Relaxed surfaces of SnGe3O8 (Immm)

Miller indices refer to the conventional cell with roughly a = 6.0 Å, b = 6.4 Å, c = 6.5 Å. A slab's termination, or an adsorbate's site, needn't be the most stable one. Unless it was free, the lattice is the bulk crystal's, which may come from another functional.

A (011) slab (6 Ge, 16 O and 2 Sn atoms), relaxed in r2SCAN with the first 14 atoms held:
24
Lattice="5.3899 0 0 -2.1446 4.9449 0 0 0 22.7914" pbc="T T F"
O 4.004 0.91 5.767
O 0.216 3.395 5.841
Ge -1.051 2.432 6.745
Ge 0.596 4.942 6.745
O 2.608 1.826 7.42
O -1.132 4.28 7.593
O -0.111 1.718 8.141
O 1.625 4.363 8.141
Ge 5.33 0.039 8.996
Sn 1.563 2.512 8.996
O 1.438 0.707 9.896
O 3.169 3.345 9.896
O 4.141 0.82 10.396
O 0.359 3.302 10.412
Ge 2.596 0.039 11.247
Ge 4.243 2.548 11.247
O 2.649 1.799 12.054
O -1.103 4.261 12.064
O -0.109 1.926 12.664
O 1.435 4.278 12.664
Ge 1.595 2.49 13.419
Sn 5.32 0.046 13.572
O 1.309 1.095 14.509
O 2.762 3.308 14.509

A (011) slab with H added as an adsorbate (6 Ge, 1 H, 16 O and 2 Sn atoms, net moment 0.3 μB), relaxed in r2SCAN with the first 14 atoms held:
25
Lattice="5.3899 0 0 -2.1446 4.9449 0 0 0 22.7914" pbc="T T F"
O 1.308 1.096 5.784
O 2.76 3.309 5.784
Sn 5.32 0.046 6.72
Ge 1.591 2.493 6.871
O -0.113 1.927 7.625
O 1.432 4.281 7.625
O 2.645 1.802 8.238
O -1.104 4.262 8.228
Ge 2.596 0.046 9.043
Ge 4.236 2.545 9.043
O 4.141 0.82 9.896
O 0.359 3.302 9.879
O 1.438 0.707 10.396
O 3.169 3.345 10.396
Ge 5.303 0.056 11.252
Sn 1.57 2.508 11.302
O -0.104 1.717 12.174
O 1.626 4.359 12.175
O -1.16 4.296 12.683
O 2.627 1.818 12.962
Ge -1.071 2.53 13.505
Ge 0.497 4.921 13.511
O 0.189 3.409 14.493
O 4.033 0.898 14.598
H 4.758 0.427 15.037

A (011) slab with H added as an adsorbate (6 Ge, 1 H, 16 O and 2 Sn atoms, net moment 0.8 μB), relaxed in r2SCAN with the first 14 atoms held:
25
Lattice="5.3899 0 0 -2.1446 4.9449 0 0 0 22.7914" pbc="T T F"
O 1.308 1.096 5.784
O 2.76 3.309 5.784
Sn 5.32 0.046 6.72
Ge 1.591 2.493 6.871
O -0.113 1.927 7.625
O 1.432 4.281 7.625
O 2.645 1.802 8.238
O -1.104 4.262 8.228
Ge 2.596 0.046 9.043
Ge 4.236 2.545 9.043
O 4.141 0.82 9.896
O 0.359 3.302 9.879
O 1.438 0.707 10.396
O 3.169 3.345 10.396
Ge 5.309 0.032 11.274
Sn 1.58 2.522 11.314
O -0.057 1.674 12.155
O 1.598 4.375 12.202
O -1.147 4.205 12.639
O 2.695 1.892 12.918
Ge -1.047 2.459 13.443
Ge 0.415 4.893 13.606
O 4.286 0.892 14.525
O 0.161 3.261 14.483
H 4.324 1.059 15.473

A (011) slab with H added as an adsorbate (6 Ge, 1 H, 16 O and 2 Sn atoms, net moment 0.8 μB), relaxed in r2SCAN with the first 14 atoms held:
25
Lattice="5.3899 0 0 -2.1446 4.9449 0 0 0 22.7914" pbc="T T F"
O 4.004 0.91 5.767
O 0.216 3.395 5.841
Ge -1.051 2.432 6.745
Ge 0.596 4.942 6.745
O 2.608 1.826 7.42
O -1.132 4.28 7.593
O -0.111 1.718 8.141
O 1.625 4.363 8.141
Ge 5.33 0.039 8.996
Sn 1.563 2.512 8.996
O 1.438 0.707 9.896
O 3.169 3.345 9.896
O 4.141 0.82 10.396
O 0.359 3.302 10.412
Ge 4.223 2.58 11.194
Ge 2.596 0.016 11.287
O 2.638 1.783 11.985
O -1.106 4.351 12.096
O -0.235 2.024 12.742
O 1.496 4.204 12.782
H -0.818 2.493 13.45
Ge 1.901 2.536 13.45
Sn -0.014 0.112 13.847
O 3.386 3.072 14.291
O 1.465 1.279 14.556

A (011) slab with H added as an adsorbate (6 Ge, 1 H, 16 O and 2 Sn atoms, net moment 0.8 μB), relaxed in r2SCAN with the first 14 atoms held:
25
Lattice="5.3899 0 0 -2.1446 4.9449 0 0 0 22.7914" pbc="T T F"
O 4.004 0.91 5.767
O 0.216 3.395 5.841
Ge -1.051 2.432 6.745
Ge 0.596 4.942 6.745
O 2.608 1.826 7.42
O -1.132 4.28 7.593
O -0.111 1.718 8.141
O 1.625 4.363 8.141
Ge 5.33 0.039 8.996
Sn 1.563 2.512 8.996
O 1.438 0.707 9.896
O 3.169 3.345 9.896
O 4.141 0.82 10.396
O 0.359 3.302 10.412
Ge 4.248 2.568 11.243
Ge 2.584 0.022 11.251
O 2.698 1.757 12.034
O -1.097 4.28 12.145
O -0.033 1.904 12.563
O 1.485 4.205 12.702
Ge 1.597 2.475 13.265
Sn 5.255 0.182 13.747
O 3.117 3.07 14.34
O 1.385 1.284 14.554
H 2.944 2.772 15.243

A (011) slab (6 Ge, 16 O and 2 Sn atoms), relaxed in HSE06+D4 with the first 14 atoms held:
24
Lattice="5.3899 0 0 -2.1446 4.9449 0 0 0 22.7914" pbc="T T F"
O 1.308 1.096 5.784
O 2.76 3.309 5.784
Sn 5.32 0.046 6.72
Ge 1.591 2.493 6.871
O -0.113 1.927 7.625
O 1.432 4.281 7.625
O 2.645 1.802 8.238
O -1.104 4.262 8.228
Ge 2.596 0.046 9.043
Ge 4.236 2.545 9.043
O 4.141 0.82 9.896
O 0.359 3.302 9.879
O 1.438 0.707 10.396
O 3.169 3.345 10.396
Ge 5.346 0.029 11.291
Sn 1.565 2.511 11.279
O -0.098 1.711 12.132
O 1.637 4.354 12.132
O -1.121 4.273 12.675
O 2.621 1.817 12.836
Ge -1.045 2.427 13.513
Ge 0.603 4.938 13.513
O 0.213 3.398 14.412
O 4 0.912 14.485

A (011) slab with H added as an adsorbate (6 Ge, 1 H, 16 O and 2 Sn atoms, net moment 1 μB), relaxed in HSE06+D4 with the first 14 atoms held:
25
Lattice="5.3899 0 0 -2.1446 4.9449 0 0 0 22.7914" pbc="T T F"
O 1.308 1.096 5.784
O 2.76 3.309 5.784
Sn 5.32 0.046 6.72
Ge 1.591 2.493 6.871
O -0.113 1.927 7.625
O 1.432 4.281 7.625
O 2.645 1.802 8.238
O -1.104 4.262 8.228
Ge 2.596 0.046 9.043
Ge 4.236 2.545 9.043
O 4.141 0.82 9.896
O 0.359 3.302 9.879
O 1.438 0.707 10.396
O 3.169 3.345 10.396
Ge 5.31 0.028 11.267
Sn 1.583 2.521 11.299
O -0.048 1.67 12.125
O 1.599 4.371 12.177
O -1.148 4.198 12.606
O 2.714 1.895 12.862
Ge -1.044 2.452 13.4
Ge 0.401 4.885 13.577
O 0.168 3.249 14.427
O 4.281 0.921 14.489
H 4.43 1.072 15.424

A (011) slab (6 Ge, 16 O and 2 Sn atoms), relaxed in r2SCAN with the first 12 atoms held:
24
Lattice="5.3899 0 0 -2.1446 4.9449 0 0 0 22.7914" pbc="T T F"
O 4.004 0.91 5.767
O 0.216 3.395 5.841
Ge -1.051 2.432 6.745
Ge 0.596 4.942 6.745
O 2.608 1.826 7.42
O -1.132 4.28 7.593
O -0.111 1.718 8.141
O 1.625 4.363 8.141
Ge 5.33 0.039 8.996
Sn 1.563 2.512 8.996
O 1.438 0.707 9.896
O 3.169 3.345 9.896
O 4.129 0.828 10.407
O 0.375 3.291 10.444
Ge 2.593 0.041 11.26
Ge 4.239 2.55 11.26
O 2.64 1.805 12.062
O -1.112 4.267 12.067
O -0.119 1.93 12.683
O 1.427 4.286 12.683
Ge 1.592 2.493 13.431
Sn 5.316 0.049 13.584
O 1.308 1.095 14.518
O 2.761 3.309 14.518

A (011) slab with CO added as an adsorbate (1 C, 18 Ge, 49 O and 6 Sn atoms), relaxed in r2SCAN with the first 36 atoms held:
74
Lattice="-7.5346 4.9449 0 -1.1007 -9.8898 0 0 0 22.7914" pbc="T T F"
O -3.731 -6.581 5.784
O -7.327 -3.848 5.784
O -1.938 -3.848 5.784
O -5.875 -1.636 5.784
O -0.486 -1.636 5.784
O -4.082 1.096 5.784
Sn -3.315 -4.899 6.72
Sn -5.46 0.046 6.72
Sn -0.07 0.046 6.72
Ge -7.044 -2.452 6.871
Ge -1.655 -2.452 6.871
Ge -3.799 2.493 6.871
O -1.213 -7.962 7.625
O -5.058 -5.609 7.625
O -3.358 -3.018 7.625
O -7.203 -0.664 7.625
O -1.813 -0.664 7.625
O -5.502 1.927 7.625
O -2.205 -5.628 8.228
O -5.99 -3.143 8.238
O -0.601 -3.143 8.238
O -4.349 -0.683 8.228
O -2.745 1.802 8.238
O -6.494 4.262 8.228
Ge -2.254 -7.345 9.043
Ge -6.039 -4.899 9.043
Ge -0.649 -4.899 9.043
Ge -4.399 -2.4 9.043
Ge -2.794 0.046 9.043
Ge -6.544 2.545 9.043
O -0.742 -6.588 9.879
O -4.495 -4.125 9.896
O -2.886 -1.643 9.879
O -6.639 0.82 9.896
O -1.249 0.82 9.896
O -5.031 3.302 9.879
O -3.343 -6.55 10.444
O -7.188 -4.213 10.374
O -1.809 -4.231 10.443
O -5.488 -1.605 10.355
O -3.946 0.74 10.392
O -7.615 3.325 10.411
Ge -5.464 0.03 11.234
Ge -1.145 -9.836 11.264
Ge -3.333 -4.9 11.336
Sn -7.043 -2.445 11.317
Sn -1.676 -2.432 11.339
Sn -3.857 2.521 11.342
O -1.225 -8.138 12.107
O -7.071 -0.577 12.089
O -1.604 -0.558 12.125
O -5.549 1.675 12.124
O -3.327 -3.228 12.234
O -4.886 -5.547 12.258
O -4.421 -0.624 12.62
O -7.663 -5.537 12.658
O -2.264 -5.62 12.763
O -5.918 -3.034 12.872
O -2.779 1.82 12.93
O -0.648 -3.172 12.964
Ge -4.341 -2.269 13.448
Ge -2.119 -7.485 13.547
Ge -8.099 -0.141 13.528
Ge -6.179 -5.137 13.583
Ge -2.512 0.065 13.572
Ge -6.476 2.073 13.634
O -3.006 -1.393 14.391
O -5.369 3.122 14.434
O -2.361 -8.973 14.532
O -0.872 -6.592 14.459
O -6.805 0.592 14.55
O -4.488 -3.285 14.981
C -5.318 -4.274 15.232
O -5.536 -4.748 16.298

A (011) slab with CO added as an adsorbate (1 C, 18 Ge, 49 O and 6 Sn atoms), relaxed in r2SCAN with the first 36 atoms held:
74
Lattice="-7.5346 4.9449 0 -1.1007 -9.8898 0 0 0 22.7914" pbc="T T F"
O -0.884 -6.494 5.841
O -4.632 -4.035 5.767
O -3.029 -1.55 5.841
O -6.776 0.91 5.767
O -1.386 0.91 5.767
O -5.173 3.395 5.841
Ge -2.152 -7.458 6.745
Ge -5.895 -4.948 6.745
Ge -4.297 -2.513 6.745
Ge -8.039 -0.003 6.745
Ge -2.649 -0.003 6.745
Ge -6.441 2.432 6.745
O -6.027 -3.119 7.42
O -0.637 -3.119 7.42
O -2.782 1.826 7.42
O -2.233 -5.61 7.593
O -4.377 -0.665 7.593
O -6.522 4.28 7.593
O -1.212 -8.172 8.141
O -4.866 -5.527 8.141
O -3.356 -3.227 8.141
O -7.01 -0.582 8.141
O -1.62 -0.582 8.141
O -5.501 1.718 8.141
Ge -3.305 -4.905 8.996
Sn -7.073 -2.433 8.996
Sn -1.683 -2.433 8.996
Ge -5.45 0.039 8.996
Ge -0.06 0.039 8.996
Sn -3.827 2.512 8.996
O -3.322 -6.545 9.896
O -7.198 -4.238 9.896
O -1.808 -4.238 9.896
O -5.467 -1.6 9.896
O -3.952 0.707 9.896
O -7.611 3.345 9.896
O -2.358 -9.059 10.406
O -4.504 -4.119 10.41
O -8.263 -1.652 10.449
O -2.87 -1.654 10.441
O -6.652 0.823 10.406
O -5.014 3.291 10.441
Ge -2.259 -7.327 11.266
Ge -6.038 -4.908 11.262
Ge -0.667 -4.903 11.266
Ge -4.39 -2.397 11.262
Ge -2.792 0.04 11.252
Ge -6.537 2.545 11.252
O -2.225 -5.614 12.083
O -5.991 -3.143 12.065
O -0.598 -3.137 12.054
O -4.354 -0.678 12.064
O -2.75 1.797 12.055
O -6.5 4.265 12.065
O -1.218 -7.957 12.683
O -5.068 -5.613 12.69
O -3.358 -3.007 12.691
O -7.209 -0.661 12.683
O -1.815 -0.661 12.676
O -5.505 1.928 12.676
Ge -1.64 -2.459 13.424
Ge -7.051 -2.448 13.415
Ge -3.787 2.483 13.424
Sn -3.355 -4.873 13.631
Sn -5.466 0.05 13.572
Sn -0.076 0.05 13.572
O -3.693 -6.623 14.494
O -1.882 -3.867 14.493
O -7.323 -3.847 14.512
O -5.873 -1.641 14.512
O -0.484 -1.625 14.52
O -4.091 1.09 14.52
C -4.687 -3.979 15.56
O -4.975 -3.768 16.621

A (011) slab with CO added as an adsorbate (1 C, 18 Ge, 49 O and 6 Sn atoms), relaxed in r2SCAN with the first 36 atoms held:
74
Lattice="-7.5346 4.9449 0 -1.1007 -9.8898 0 0 0 22.7914" pbc="T T F"
O -3.731 -6.581 5.784
O -7.327 -3.848 5.784
O -1.938 -3.848 5.784
O -5.875 -1.636 5.784
O -0.486 -1.636 5.784
O -4.082 1.096 5.784
Sn -3.315 -4.899 6.72
Sn -5.46 0.046 6.72
Sn -0.07 0.046 6.72
Ge -7.044 -2.452 6.871
Ge -1.655 -2.452 6.871
Ge -3.799 2.493 6.871
O -1.213 -7.962 7.625
O -5.058 -5.609 7.625
O -3.358 -3.018 7.625
O -7.203 -0.664 7.625
O -1.813 -0.664 7.625
O -5.502 1.927 7.625
O -2.205 -5.628 8.228
O -5.99 -3.143 8.238
O -0.601 -3.143 8.238
O -4.349 -0.683 8.228
O -2.745 1.802 8.238
O -6.494 4.262 8.228
Ge -2.254 -7.345 9.043
Ge -6.039 -4.899 9.043
Ge -0.649 -4.899 9.043
Ge -4.399 -2.4 9.043
Ge -2.794 0.046 9.043
Ge -6.544 2.545 9.043
O -0.742 -6.588 9.879
O -4.495 -4.125 9.896
O -2.886 -1.643 9.879
O -6.639 0.82 9.896
O -1.249 0.82 9.896
O -5.031 3.302 9.879
O -3.337 -6.565 10.409
O -7.187 -4.23 10.407
O -1.801 -4.229 10.4
O -5.467 -1.606 10.413
O -3.947 0.721 10.419
O -7.616 3.333 10.407
Ge -3.283 -4.923 11.295
Sn -7.072 -2.432 11.304
Sn -1.688 -2.432 11.307
Ge -5.442 0.045 11.315
Ge -0.037 0.025 11.307
Sn -3.857 2.522 11.327
O -1.205 -8.18 12.157
O -4.85 -5.514 12.152
O -3.354 -3.233 12.153
O -7.001 -0.591 12.158
O -1.61 -0.583 12.158
O -5.518 1.722 12.19
O -7.61 -5.609 12.711
O -2.221 -5.624 12.697
O -4.364 -0.666 12.713
O -3.878 -8.063 12.886
O -6.019 -3.12 12.888
O -0.647 -3.145 12.876
Ge -2.144 -7.46 13.545
Ge -4.279 -2.51 13.549
Ge -8.026 -0.011 13.549
Ge -2.648 0.005 13.539
Ge -5.856 -4.939 13.556
Ge -6.489 2.476 13.61
O -6.207 -6.485 14.44
O -0.884 -6.502 14.459
O -4.6 -4.02 14.538
O -3.002 -1.546 14.453
O -6.767 0.88 14.531
O -1.372 0.9 14.526
C -7.677 3.338 15.389
O -0.424 -1.404 16.455

A (011) slab (18 Ge, 48 O and 6 Sn atoms), relaxed in r2SCAN with the first 36 atoms held:
72
Lattice="-7.5346 4.9449 0 -1.1007 -9.8898 0 0 0 22.7914" pbc="T T F"
O -3.731 -6.581 5.784
O -7.327 -3.848 5.784
O -1.938 -3.848 5.784
O -5.875 -1.636 5.784
O -0.486 -1.636 5.784
O -4.082 1.096 5.784
Sn -3.315 -4.899 6.72
Sn -5.46 0.046 6.72
Sn -0.07 0.046 6.72
Ge -7.044 -2.452 6.871
Ge -1.655 -2.452 6.871
Ge -3.799 2.493 6.871
O -1.213 -7.962 7.625
O -5.058 -5.609 7.625
O -3.358 -3.018 7.625
O -7.203 -0.664 7.625
O -1.813 -0.664 7.625
O -5.502 1.927 7.625
O -2.205 -5.628 8.228
O -5.99 -3.143 8.238
O -0.601 -3.143 8.238
O -4.349 -0.683 8.228
O -2.745 1.802 8.238
O -6.494 4.262 8.228
Ge -2.254 -7.345 9.043
Ge -6.039 -4.899 9.043
Ge -0.649 -4.899 9.043
Ge -4.399 -2.4 9.043
Ge -2.794 0.046 9.043
Ge -6.544 2.545 9.043
O -0.742 -6.588 9.879
O -4.495 -4.125 9.896
O -2.886 -1.643 9.879
O -6.639 0.82 9.896
O -1.249 0.82 9.896
O -5.031 3.302 9.879
O -3.329 -6.556 10.41
O -7.191 -4.226 10.408
O -1.801 -4.226 10.408
O -5.473 -1.612 10.41
O -3.945 0.719 10.408
O -7.618 3.333 10.41
Ge -3.289 -4.916 11.307
Sn -7.082 -2.427 11.311
Sn -1.692 -2.427 11.311
Ge -5.433 0.028 11.307
Ge -0.043 0.028 11.307
Sn -3.837 2.518 11.312
O -1.214 -8.179 12.162
O -4.862 -5.525 12.162
O -3.359 -3.234 12.162
O -7.006 -0.58 12.162
O -1.616 -0.58 12.162
O -5.504 1.711 12.161
O -7.613 -5.611 12.705
O -2.223 -5.611 12.704
O -4.368 -0.666 12.705
O -6.029 -3.118 12.889
O -0.64 -3.118 12.89
O -2.784 1.827 12.89
Ge -2.155 -7.478 13.562
Ge -5.901 -4.959 13.555
Ge -4.3 -2.533 13.562
Ge -8.046 -0.014 13.555
Ge -2.656 -0.014 13.556
Ge -6.445 2.412 13.562
O -0.893 -6.508 14.462
O -4.636 -4.055 14.538
O -3.037 -1.563 14.462
O -6.781 0.89 14.537
O -1.391 0.89 14.537
O -5.182 3.382 14.462

A (011) slab (18 Ge, 48 O and 6 Sn atoms), relaxed in HSE06+D4 with the first 36 atoms held:
72
Lattice="-7.5346 4.9449 0 -1.1007 -9.8898 0 0 0 22.7914" pbc="T T F"
O -3.731 -6.581 5.784
O -7.327 -3.848 5.784
O -1.938 -3.848 5.784
O -5.875 -1.636 5.784
O -0.486 -1.636 5.784
O -4.082 1.096 5.784
Sn -3.315 -4.899 6.72
Sn -5.46 0.046 6.72
Sn -0.07 0.046 6.72
Ge -7.044 -2.452 6.871
Ge -1.655 -2.452 6.871
Ge -3.799 2.493 6.871
O -1.213 -7.962 7.625
O -5.058 -5.609 7.625
O -3.358 -3.018 7.625
O -7.203 -0.664 7.625
O -1.813 -0.664 7.625
O -5.502 1.927 7.625
O -2.205 -5.628 8.228
O -5.99 -3.143 8.238
O -0.601 -3.143 8.238
O -4.349 -0.683 8.228
O -2.745 1.802 8.238
O -6.494 4.262 8.228
Ge -2.254 -7.345 9.043
Ge -6.039 -4.899 9.043
Ge -0.649 -4.899 9.043
Ge -4.399 -2.4 9.043
Ge -2.794 0.046 9.043
Ge -6.544 2.545 9.043
O -0.742 -6.588 9.879
O -4.495 -4.125 9.896
O -2.886 -1.643 9.879
O -6.639 0.82 9.896
O -1.249 0.82 9.896
O -5.031 3.302 9.879
O -3.33 -6.556 10.387
O -7.191 -4.226 10.387
O -1.801 -4.226 10.387
O -5.475 -1.611 10.387
O -3.945 0.719 10.387
O -7.619 3.334 10.387
Ge -3.284 -4.919 11.278
Sn -7.075 -2.432 11.282
Sn -1.685 -2.432 11.282
Ge -5.429 0.026 11.278
Ge -0.039 0.026 11.278
Sn -3.83 2.513 11.282
O -1.199 -8.184 12.13
O -4.849 -5.534 12.13
O -3.343 -3.239 12.13
O -6.994 -0.589 12.13
O -1.604 -0.589 12.13
O -5.488 1.706 12.13
O -2.218 -5.619 12.659
O -4.363 -0.674 12.659
O -6.507 4.271 12.659
O -6.016 -3.126 12.835
O -0.626 -3.126 12.835
O -2.771 1.818 12.835
Ge -2.145 -7.466 13.507
Ge -5.885 -4.951 13.507
Ge -4.29 -2.521 13.507
Ge -8.029 -0.006 13.507
Ge -2.64 -0.006 13.507
Ge -6.434 2.424 13.507
O -0.89 -6.49 14.403
O -3.035 -1.546 14.403
O -5.18 3.399 14.403
O -4.633 -4.034 14.481
O -6.778 0.911 14.481
O -1.388 0.911 14.481

A (011) slab with CO added as an adsorbate (1 C, 18 Ge, 49 O and 6 Sn atoms), relaxed in HSE06+D4 with the first 36 atoms held:
74
Lattice="-7.5346 4.9449 0 -1.1007 -9.8898 0 0 0 22.7914" pbc="T T F"
O -3.731 -6.581 5.784
O -7.327 -3.848 5.784
O -1.938 -3.848 5.784
O -5.875 -1.636 5.784
O -0.486 -1.636 5.784
O -4.082 1.096 5.784
Sn -3.315 -4.899 6.72
Sn -5.46 0.046 6.72
Sn -0.07 0.046 6.72
Ge -7.044 -2.452 6.871
Ge -1.655 -2.452 6.871
Ge -3.799 2.493 6.871
O -1.213 -7.962 7.625
O -5.058 -5.609 7.625
O -3.358 -3.018 7.625
O -7.203 -0.664 7.625
O -1.813 -0.664 7.625
O -5.502 1.927 7.625
O -2.205 -5.628 8.228
O -5.99 -3.143 8.238
O -0.601 -3.143 8.238
O -4.349 -0.683 8.228
O -2.745 1.802 8.238
O -6.494 4.262 8.228
Ge -2.254 -7.345 9.043
Ge -6.039 -4.899 9.043
Ge -0.649 -4.899 9.043
Ge -4.399 -2.4 9.043
Ge -2.794 0.046 9.043
Ge -6.544 2.545 9.043
O -0.742 -6.588 9.879
O -4.495 -4.125 9.896
O -2.886 -1.643 9.879
O -6.639 0.82 9.896
O -1.249 0.82 9.896
O -5.031 3.302 9.879
O -7.189 -4.211 10.349
O -5.491 -1.604 10.329
O -3.344 -6.55 10.422
O -1.808 -4.23 10.42
O -3.945 0.739 10.37
O -7.614 3.324 10.391
Ge -1.141 -9.836 11.233
Ge -5.46 0.025 11.206
Ge -3.329 -4.902 11.308
Sn -7.036 -2.449 11.286
Sn -1.669 -2.436 11.309
Sn -3.849 2.514 11.313
O -1.213 -8.142 12.074
O -7.061 -0.588 12.058
O -1.588 -0.57 12.096
O -5.533 1.664 12.095
O -4.874 -5.561 12.228
O -3.313 -3.235 12.2
O -7.652 -5.525 12.612
O -4.419 -0.634 12.574
O -2.258 -5.623 12.718
O -5.901 -3.044 12.806
O -0.632 -3.181 12.91
O -2.764 1.806 12.877
Ge -4.336 -2.273 13.393
Ge -2.114 -7.488 13.497
Ge -6.172 -5.146 13.525
Ge -8.097 -0.146 13.477
Ge -2.499 0.062 13.526
Ge -6.472 2.06 13.587
O -3.006 -1.391 14.332
O -0.88 -6.588 14.404
O -5.374 3.122 14.372
O -2.364 -8.965 14.482
O -6.815 0.59 14.501
O -4.507 -3.281 14.911
C -5.357 -4.25 15.155
O -5.61 -4.696 16.221
